Relaxed structures: Fm-3m Al(100) on I-42d CuBS2(110)

8 cells of Al(100) on 2 of CuBS2(110), with [01-1] along [1-11]; the film is strained by +1.7% and −1.5% in the plane and +0.1% along its normal. The learned potential PET-MAD placed the film on the substrate, for up to three pairs of terminations. DFT then relaxed up to 6 Å on each side of the interface, with the rest of the substrate held and the rest of the film rigid, and the same atoms of each slab alone.

The interface (Al48B22Cu22S44), relaxed in r2SCAN+rVV10:
136
Lattice="5.7163 0 0 -2.7754 11.0907 0 0 0 44.8" pbc="T T F"
S 1.771 0.598 7.296
S 0.383 6.143 7.296
S 4.419 3.592 7.92
S 3.031 9.137 7.92
Cu 2.413 2.559 8.084
Cu 1.025 8.105 8.084
B -0.969 5.457 8.226
B -2.356 11.002 8.226
Cu 2.653 0.029 9.323
S 4.896 0.784 9.322
Cu 1.266 5.575 9.323
S 3.508 6.33 9.322
B -0.667 2.723 9.518
B -2.055 8.269 9.518
S 1.162 3.327 9.742
S -0.226 8.872 9.742
S 4.027 3.298 11.094
S 2.64 8.843 11.094
B 2.168 2.778 11.292
Cu 4.332 5.52 11.294
B 0.781 8.323 11.292
Cu 2.944 11.065 11.294
S 2.088 0.84 11.446
S 0.7 6.385 11.446
S 1.391 3.612 12.854
S 0.003 9.158 12.854
B 2.858 0 13.04
Cu -0.694 2.773 13.04
B 1.47 5.545 13.04
Cu -2.082 8.318 13.04
S 4.714 0.547 13.226
S 3.326 6.092 13.226
S 1.856 0.547 14.613
S 0.468 6.092 14.613
B 0 0 14.799
Cu 2.164 2.773 14.799
B -1.388 5.545 14.799
Cu 0.777 8.318 14.799
S 4.249 3.612 14.985
S 2.861 9.158 14.985
S 4.943 0.84 16.371
S 3.555 6.385 16.371
Cu 2.858 0 16.557
B -0.694 2.773 16.557
Cu 1.47 5.545 16.557
B -2.082 8.318 16.557
S 1.162 3.319 16.743
S -0.226 8.865 16.743
S 4.02 3.319 18.13
S 2.632 8.865 18.13
Cu 0 0 18.316
B 2.164 2.773 18.316
Cu -1.388 5.545 18.316
B 0.777 8.318 18.316
S 2.085 0.84 18.502
S 0.697 6.385 18.502
S 1.391 3.612 19.889
S 0.003 9.158 19.889
B 2.858 0 20.075
Cu -0.694 2.773 20.075
B 1.47 5.545 20.075
Cu -2.082 8.318 20.075
S 4.714 0.547 20.261
S 3.326 6.092 20.261
S 1.854 0.556 21.632
S 0.459 6.107 21.642
Cu 2.173 2.781 21.839
B 4.329 5.535 21.841
B -2.771 11.082 21.832
Cu 0.737 8.332 21.854
S 4.269 3.606 22.015
S 2.837 9.146 22.001
S 4.979 0.835 23.412
S 3.557 6.371 23.44
Cu 0.128 11.064 23.512
B -0.621 2.776 23.572
Cu 1.471 5.553 23.557
B 3.621 8.311 23.567
S 1.198 3.356 23.793
S -0.291 8.877 23.785
S 4.048 3.286 25.118
S 2.503 8.874 25.096
B 2.199 2.715 25.323
S 2.114 0.836 25.411
B 0.654 8.284 25.351
Cu 4.198 5.545 25.529
S 0.728 6.389 25.518
Cu -2.757 11.07 25.452
Al 2.02 3.401 27.433
Al 2.495 6.126 27.38
Al -0.125 8.905 27.384
Al -0.725 3.324 27.47
Al 2.779 8.957 27.493
Al -0.5 6.085 27.647
Al 2.358 0.507 27.667
Al 5.162 0.576 27.719
Al 1.089 7.511 29.399
Al 0.896 2.004 29.512
Al 3.733 2 29.499
Al 3.783 4.74 29.548
Al 0.967 4.753 29.491
Al -1.818 7.516 29.532
Al 1.027 10.234 29.558
Al -1.839 10.26 29.586
Al 2.368 0.583 31.549
Al 5.212 0.588 31.602
Al -0.473 3.362 31.565
Al 2.363 3.361 31.579
Al -0.455 6.127 31.572
Al 2.409 6.142 31.573
Al -0.418 8.874 31.58
Al 2.421 8.893 31.582
Al 0.944 1.968 33.588
Al 3.802 1.968 33.588
Al 0.965 4.741 33.588
Al 3.823 4.741 33.588
Al -1.873 7.513 33.588
Al 0.986 7.513 33.588
Al -1.852 10.286 33.588
Al 1.006 10.286 33.588
Al 2.363 0.579 35.6
Al 5.221 0.579 35.6
Al -0.475 3.352 35.6
Al 2.384 3.352 35.6
Al -0.454 6.124 35.6
Al 2.404 6.124 35.6
Al -0.433 8.897 35.6
Al 2.425 8.897 35.6
Al 0.945 1.965 37.628
Al 3.803 1.965 37.628
Al 0.965 4.737 37.628
Al 3.824 4.737 37.628
Al -1.872 7.51 37.628
Al 0.986 7.51 37.628
Al -1.852 10.283 37.628
Al 1.007 10.283 37.628

The strained slab of Fm-3m Al(100) alone (Al48), relaxed in r2SCAN+rVV10:
48
Lattice="5.7163 0 0 -2.7754 11.0907 0 0 0 24" pbc="T T F"
Al 2.375 0.59 6.93
Al 5.234 0.59 6.93
Al -0.462 3.363 6.93
Al 2.396 3.363 6.93
Al -0.441 6.136 6.93
Al 2.417 6.136 6.93
Al -0.421 8.908 6.93
Al 2.438 8.908 6.93
Al 0.957 1.977 8.938
Al 3.815 1.977 8.938
Al 0.977 4.75 8.938
Al 3.836 4.75 8.938
Al -1.86 7.522 8.938
Al 0.998 7.522 8.938
Al -1.839 10.295 8.938
Al 1.019 10.295 8.938
Al 2.376 0.591 11.002
Al 5.234 0.591 11.002
Al -0.462 3.364 11.002
Al 2.396 3.364 11.002
Al -0.441 6.136 11.002
Al 2.417 6.136 11.002
Al -0.421 8.909 11.002
Al 2.438 8.909 11.002
Al 0.957 1.978 13.009
Al 3.815 1.978 13.009
Al 0.978 4.75 13.009
Al 3.836 4.75 13.009
Al -1.86 7.523 13.009
Al 0.998 7.523 13.009
Al -1.839 10.296 13.009
Al 1.019 10.296 13.009
Al 2.376 0.589 15.021
Al 5.234 0.589 15.021
Al -0.462 3.361 15.021
Al 2.396 3.361 15.021
Al -0.441 6.134 15.021
Al 2.417 6.134 15.021
Al -0.421 8.907 15.021
Al 2.438 8.907 15.021
Al 0.957 1.974 17.049
Al 3.816 1.974 17.049
Al 0.978 4.747 17.049
Al 3.836 4.747 17.049
Al -1.86 7.52 17.049
Al 0.999 7.52 17.049
Al -1.839 10.293 17.049
Al 1.019 10.293 17.049
